Relaxed structures from a DFT study of the aqueous equilibrium [Ru(C2H3N3)(H2O)5]²⁺ ⇌ [Ru(C2H2N3)(H2O)5]⁺ + H⁺; ligand, in any protonation state: 1,2,4-triazole

They can include metastable forms and fragments. Learned potentials proposed many of the starting structures.

A dissolved species (2 C, 13 H, 3 N, 5 O and 1 Ru atoms, charge +2, singlet), relaxed in B3LYP-D4 in a continuum of water:
24
pbc="F F F"
Ru -0.809 0.092 0.358
C 3.182 -0.287 -0.39
N 2.781 -0.542 -1.662
C 1.428 -0.459 -1.663
N 1.029 -0.164 -0.44
N 2.136 -0.054 0.368
H 4.221 -0.281 -0.066
H 0.791 -0.612 -2.53
O -2.746 0.409 1.303
O -0.651 2.208 0.129
O -1.767 -0.03 -1.553
O -1.076 -2.014 0.578
O 0.183 0.132 2.25
H 3.377 -0.755 -2.462
H -3.452 0.665 0.687
H -3.087 -0.374 1.766
H 0.243 2.56 0.28
H -1.222 2.697 0.746
H -1.616 0.752 -2.11
H -2.733 -0.116 -1.494
H -0.798 -2.525 -0.2
H -0.571 -2.388 1.319
H 0.019 0.934 2.773
H 1.139 0.152 2.011

A dissolved species (2 C, 13 H, 3 N, 5 O and 1 Ru atoms, charge +2, singlet), relaxed in B3LYP-D4 in a continuum of water:
24
pbc="F F F"
Ru 0.471 -0.296 -0.698
C -2.361 0.872 1.992
N -1.396 0.619 2.913
C -0.304 0.204 2.224
N -0.6 0.208 0.937
N -1.9 0.629 0.788
H -3.361 1.223 2.237
H 0.647 -0.081 2.666
O -1.333 0.023 -1.797
O 1.578 -0.869 -2.486
O 2.235 -0.664 0.463
O 1.104 1.726 -0.941
O -0.073 -2.35 -0.487
H -1.472 0.721 3.925
H -1.268 0.707 -2.484
H -1.953 0.378 -1.116
H 1.16 -0.597 -3.32
H 2.479 -0.508 -2.527
H 2.893 -1.215 0.008
H 2.708 0.151 0.699
H 0.42 2.386 -0.737
H 1.392 1.933 -1.847
H -0.111 -2.653 0.437
H -0.954 -2.545 -0.851

A dissolved species (2 C, 13 H, 3 N, 5 O and 1 Ru atoms, charge +2, singlet), relaxed in B3LYP-D4 in a continuum of water:
24
pbc="F F F"
Ru 0.289 0.693 0.414
C -0.389 -2.557 -1.958
N -1.629 -2.532 -1.406
C -1.646 -1.488 -0.541
N -0.461 -0.906 -0.571
N 0.336 -1.58 -1.466
H -0.064 -3.286 -2.697
H -2.495 -1.19 0.066
O 1.169 2.374 1.476
O 2.094 0.334 -0.672
O -0.386 1.998 -1.14
O -1.563 1.048 1.433
O 0.895 -0.559 2.032
H 2.855 0.106 -0.113
H -1.683 0.475 2.209
H 1.644 -0.197 2.534
H 0.08 2.851 -1.143
H 1.686 2.976 0.915
H -1.656 1.954 1.771
H 1.176 -1.45 1.764
H 0.522 2.943 1.925
H 1.888 -0.478 -1.193
H -2.4 -3.171 -1.601
H -0.261 1.641 -2.036

A dissolved species (2 C, 13 H, 3 N, 5 O and 1 Ru atoms, charge +2, singlet), relaxed in B3LYP-D4 in a continuum of water:
24
pbc="F F F"
Ru 0.046 -0.154 0.877
C 0.257 1.364 -2.901
N -0.19 0.138 -3.273
C -0.351 -0.577 -2.132
N -0.016 0.191 -1.112
N 0.37 1.419 -1.595
H 0.483 2.169 -3.597
H -0.698 -1.605 -2.079
O -1.915 0.655 1.109
O 1.987 -1.025 0.726
O -0.812 -2.106 0.663
O 0.115 -0.427 3.037
O 0.962 1.769 1.032
H 2.679 -0.383 0.492
H -2.103 1.414 0.531
H 1.015 -0.442 3.403
H -0.736 -2.651 1.464
H 0.485 2.397 1.599
H 0.902 2.127 0.115
H -1.763 -2.087 0.461
H -0.297 -1.25 3.349
H -2.096 0.971 2.01
H -0.372 -0.187 -4.224
H 2.049 -1.718 0.046

A dissolved species (2 C, 13 H, 3 N, 5 O and 1 Ru atoms, charge +2, singlet), relaxed in B3LYP-D4 in a continuum of water:
24
pbc="F F F"
Ru 0.022 -0.176 0.891
C 0.267 1.323 -2.895
N -0.305 0.145 -3.254
C -0.492 -0.556 -2.109
N -0.051 0.171 -1.099
N 0.43 1.361 -1.594
H 0.541 2.108 -3.598
H -0.931 -1.549 -2.046
O -1.908 0.704 1.13
O 1.91 -1.153 0.669
O -0.914 -2.097 0.77
O 0.077 -0.472 3.045
O 0.997 1.72 1.041
H 2.421 -1.189 1.495
H -2.052 1.495 0.584
H 0.889 -0.161 3.477
H -1.814 -2.073 0.405
H 0.515 2.373 1.575
H 0.977 2.06 0.115
H -0.434 -2.734 0.215
H -0.013 -1.402 3.312
H -2.085 0.99 2.042
H -0.549 -0.156 -4.197
H 2.502 -0.729 0.025

A dissolved species with 12 outer waters (2 C, 37 H, 3 N, 17 O and 1 Ru atoms, charge +2, singlet), relaxed in B3LYP-D4 in a continuum of water:
60
pbc="F F F"
Ru -0.181 0.31 -0.191
C -2.078 2.507 2.743
N -1.834 1.392 3.47
C -1.178 0.544 2.643
N -1.027 1.121 1.463
N -1.6 2.367 1.527
H -2.595 3.386 3.123
H -0.841 -0.451 2.916
O -1.902 0.879 -1.34
O 0.766 -0.652 -1.913
O 1.508 -0.271 1.011
O 0.798 2.155 -0.759
O -1.17 -1.54 0.19
H -2.096 1.217 4.465
H -1.962 0.475 -2.251
H -1.937 1.853 -1.452
H 0.133 -1.257 -2.361
H 1.105 0.008 -2.567
H 1.987 -1.013 0.582
H 2.142 0.492 1.08
H 0.111 2.858 -0.872
H 1.194 2.031 -1.66
H -0.698 -2.196 0.776
H -2.091 -1.39 0.508
O 0.829 -4.48 -2.018
H 1.379 -3.906 -1.442
H 0.556 -5.217 -1.45
O 1.344 -1.64 3.457
H 1.459 -1.021 2.702
H 2.243 -1.858 3.744
O -2.159 -0.372 -3.697
H -1.799 -1.246 -3.422
H -1.557 -0.057 -4.388
O 2.261 -2.469 -0.572
H 1.874 -1.822 -1.212
H 3.198 -2.557 -0.803
O -1.146 -2.575 -2.392
H -0.514 -3.332 -2.349
H -1.291 -2.322 -1.453
O 1.769 1.48 -3.194
H 2.753 1.518 -3.313
H 1.381 1.884 -3.985
O -2.509 0.869 6.119
H -2.075 1.459 6.757
H -3.457 0.958 6.31
O -1.486 3.578 -0.891
H -1.632 3.325 0.065
H -1.758 4.501 -0.997
O 2.809 2.067 1.101
H 3.684 2.149 0.69
H 2.167 2.333 0.403
O 0.363 -3.313 1.455
H 1.078 -3.196 0.8
H 0.702 -2.856 2.259
O -3.654 -0.439 0.436
H -4.377 -0.893 -0.022
H -3.233 0.126 -0.248
O 4.468 1.574 -3.464
H 4.88 2.2 -2.846
H 4.896 0.725 -3.271

A dissolved species (2 C, 12 H, 3 N, 5 O and 1 Ru atoms, charge +1, singlet), relaxed in B3LYP-D4 in a continuum of water:
23
pbc="F F F"
Ru -0.333 0.633 -0.297
C 1.597 -2.845 0.576
N 1.796 -2.347 1.815
C 1.208 -1.137 1.742
N 0.683 -0.908 0.534
N 0.932 -2.014 -0.226
H 1.939 -3.827 0.247
H 1.155 -0.413 2.555
O -1.44 2.295 -1.221
O -0.163 1.904 1.428
O -2.189 -0.16 0.414
O -0.393 -0.628 -2.028
O 1.472 1.507 -1.044
H -0.988 2.689 -1.985
H -2.321 2.054 -1.549
H -0.807 2.632 1.42
H -0.296 1.456 2.279
H -2.634 -0.726 -0.24
H -2.075 -0.727 1.195
H -1.284 -0.929 -2.267
H 0.085 -1.428 -1.662
H 1.916 2.071 -0.388
H 2.139 0.848 -1.3

A dissolved species (2 C, 12 H, 3 N, 5 O and 1 Ru atoms, charge +1, singlet), relaxed in B3LYP-D4 in a continuum of water:
23
pbc="F F F"
Ru -0.748 0.006 -0.084
C 3.304 0.393 0.063
N 3.243 -0.131 1.306
C 1.923 -0.35 1.466
N 1.221 0.017 0.388
N 2.113 0.499 -0.525
H 4.228 0.703 -0.427
H 1.459 -0.773 2.356
O -1.04 1.956 0.745
O -0.537 -1.966 -0.889
O -2.881 0.008 -0.617
O -0.088 0.929 -1.903
O -1.351 -0.832 1.8
H -0.611 2.657 0.224
H -0.672 2.048 1.64
H 0.369 -2.164 -1.178
H -1.094 -2.138 -1.666
H -3.274 0.897 -0.603
H -3.076 -0.337 -1.503
H -0.249 0.399 -2.701
H 0.9 0.908 -1.747
H -2.285 -1.101 1.805
H -0.857 -1.63 2.05

A dissolved species (2 C, 12 H, 3 N, 5 O and 1 Ru atoms, charge +1, singlet), relaxed in B3LYP-D4 in a continuum of water:
23
pbc="F F F"
Ru 0.758 -0.054 0.061
C -2.067 -0.989 -0.689
N -1.24 0.028 -0.29
C -2.048 1.089 -0.192
N -3.289 0.704 -0.519
N -3.322 -0.606 -0.835
H -1.725 -2.006 -0.865
H -1.77 2.098 0.1
O 1.123 1.687 -0.983
O 1.012 -1.236 -1.717
O 0.474 -1.931 1.195
O 0.494 1.176 1.799
O 2.924 -0.15 0.397
H 1.286 -2.271 1.605
H 3.187 -0.054 1.327
H 1.153 1.017 2.495
H 1.786 -1.823 -1.678
H 0.383 1.889 -1.573
H -4.134 1.275 -0.541
H 3.378 0.573 -0.066
H -0.16 -1.851 1.925
H 0.629 2.102 1.531
H 1.17 -0.667 -2.489

A dissolved species with 12 outer waters (2 C, 36 H, 3 N, 17 O and 1 Ru atoms, charge +1, singlet), relaxed in B3LYP-D4 in a continuum of water:
59
pbc="F F F"
Ru -0.649 -0.212 0.023
C 3.454 -0.809 0.085
N 3.359 -0.23 1.295
C 2.04 0.037 1.398
N 1.36 -0.349 0.32
N 2.276 -0.895 -0.541
H 4.382 -1.166 -0.361
H 1.578 0.511 2.256
O -0.643 1.827 0.679
O -0.772 -2.285 -0.579
O -2.833 -0.094 -0.25
O -0.486 0.47 -2.016
O -0.909 -0.812 2.078
H -0.012 2.405 0.171
H -0.44 1.91 1.647
H -0.087 -2.507 -1.263
H -1.635 -2.434 -1.028
H -3.11 0.844 -0.42
H -3.1 -0.649 -1.017
H -0.702 -0.226 -2.687
H 0.43 0.767 -2.244
H -1.877 -0.923 2.27
H -0.508 -1.708 2.198
O -0.899 -1.537 -3.801
H -0.774 -1.357 -4.745
H -0.086 -2.002 -3.49
O 4.447 0.858 3.55
H 4.184 0.389 2.705
H 4.756 0.157 4.144
O -0.39 1.651 3.361
H 0.502 1.746 3.769
H -0.503 0.694 3.185
O 0.822 3.364 -0.986
H 1.4 2.72 -1.446
H 0.058 3.457 -1.592
O 2.118 2.037 4.491
H 2.94 1.587 4.171
H 2.12 1.909 5.451
O 2.078 1.266 -2.401
H 2.492 1.257 -3.277
H 2.415 0.476 -1.926
O -3.021 -2.042 -2.146
H -3.729 -2.636 -2.436
H -2.417 -1.921 -2.914
O 1.208 -2.547 -2.392
H 1.723 -1.93 -1.783
H 1.703 -3.378 -2.434
O -1.531 2.978 -2.548
H -1.257 2.032 -2.489
H -1.679 3.156 -3.488
O -3.136 2.589 -0.308
H -2.792 2.857 -1.187
H -2.309 2.493 0.215
O 0.145 -3.297 1.822
H -0.221 -3.175 0.917
H -0.35 -4.038 2.202
O -3.601 -0.881 2.244
H -3.532 -0.638 1.29
H -4.004 -1.762 2.257
